Relaxed crystal structures

NH4ScAs2O7 (P21/c), relaxed in HSE06:
{"group": "P2_1/c", "cell": {"a": 7.872, "b": 10.819, "c": 8.874, "beta": 108.16}, "sites": [["N", "4e", 0.1803, 0.1534, 0.0555], ["H", "4e", 0.1092, 0.1231, 0.1285], ["H", "4e", 0.1001, 0.2085, -0.0324], ["H", "4e", 0.2119, 0.0765, 0.0025], ["H", "4e", 0.2975, 0.1955, 0.121], ["Sc", "4e", 0.2384, 0.6066, 0.2583], ["As", "4e", 0.1316, 0.5934, 0.8294], ["As", "4e", 0.4395, 0.6312, 0.692], ["O", "4e", 0.0066, 0.5156, 0.2721], ["O", "4e", 0.0826, 0.7302, 0.7398], ["O", "4e", 0.1499, 0.5978, 0.0185], ["O", "4e", 0.308, 0.6106, 0.507], ["O", "4e", 0.339, 0.5485, 0.8124], ["O", "4e", 0.3622, 0.0656, 0.7733], ["O", "4e", 0.458, 0.723, 0.2575]]}

As2O5 (P41212), relaxed in HSE06:
{"group": "P4_12_12", "cell": {"a": 8.605, "c": 4.634}, "sites": [["As", "4a", 0.0976, 0.0976, 0], ["As", "4a", 0.7159, 0.7159, 0], ["O", "4a", 0.4462, 0.4462, 0], ["O", "8b", 0.0256, 0.756, 0.6705], ["O", "8b", 0.1563, 0.2618, 0.7683]]}

Sc3O3(AsO4) (R3m), relaxed in HSE06:
{"group": "R3m", "cell": {"a": 8.403, "c": 7.353}, "sites": [["Sc", "9b", 0.13, 0.87, 0], ["As", "3a", 0, 0, 0.5992], ["O", "3a", 0, 0, 0.8324], ["O", "9b", 0.2075, 0.7925, 0.7723], ["O", "9b", 0.2239, 0.7761, 0.2012]]}

HAsO3 (P21/c), relaxed in HSE06:
{"group": "P2_1/c", "cell": {"a": 7.112, "b": 7.981, "c": 5.034, "beta": 109.41}, "sites": [["H", "4e", 0.1391, 0.0773, 0.2356], ["As", "4e", 0.2353, 0.6888, 0.8823], ["O", "4e", 0.068, 0.7, 0.5028], ["O", "4e", 0.232, 0.0241, 0.403], ["O", "4e", 0.3971, 0.7085, 0.2468]]}

ScO(OH) (Pnma), relaxed in HSE06:
{"group": "Pnma", "cell": {"a": 10.297, "b": 3.213, "c": 4.782}, "sites": [["Sc", "4c", 0.1457, 0.25, 0.0701], ["O", "4c", 0.3048, 0.25, 0.8129], ["O", "4c", 0.4409, 0.25, 0.3112], ["H", "4c", 0.4104, 0.25, 0.1174]]}

ScO2 (C2/m), relaxed in HSE06:
{"group": "C2/m", "cell": {"a": 6.552, "b": 3.363, "c": 5.742, "beta": 95.73}, "sites": [["Sc", "4i", 0.1785, 0, 0.2254], ["O", "4i", 0.143, 0, 0.8544], ["O", "4i", 0.4024, 0, 0.5444]]}

Sc(OH)3 (R-3), relaxed in HSE06:
{"group": "R-3", "cell": {"a": 11.176, "c": 6.766}, "sites": [["Sc", "3a", 0, 0, 0], ["Sc", "9e", 0.5, 0, 0], ["O", "18f", 0.0112, 0.1607, 0.1801], ["O", "18f", 0.0503, 0.2742, 0.5968], ["H", "18f", 0.0231, 0.6001, 0.6526], ["H", "18f", 0.071, 0.8829, 0.7349]]}

HAsO2 (Pna21), relaxed in HSE06:
{"group": "Pna2_1", "cell": {"a": 10.185, "b": 5.991, "c": 4.575}, "sites": [["H", "4a", 0.004, 0.0391, 0], ["As", "4a", 0.082, 0.3811, 0.179], ["O", "4a", 0.0064, 0.8757, 0.6825], ["O", "4a", 0.0486, 0.4399, 0.5513]]}

H3AsO3 (R3), relaxed in HSE06:
{"group": "R3", "cell": {"a": 7.721, "c": 5.528}, "sites": [["As", "3a", 0, 0, 0], ["O", "9b", 0.2168, 0.0507, 0.8318], ["H", "9b", 0.3291, 0.092, 0.945]]}

NH6AsO4 (I-42d), relaxed in HSE06:
{"group": "I-42d", "cell": {"a": 7.495, "c": 8.293}, "sites": [["N", "4a", 0, 0, 0], ["H", "8d", 0.344, 0.25, 0.125], ["H", "16e", 0.0203, 0.6118, 0.3202], ["As", "4b", 0, 0, 0.5], ["O", "16e", 0.0909, 0.6628, 0.8638]]}
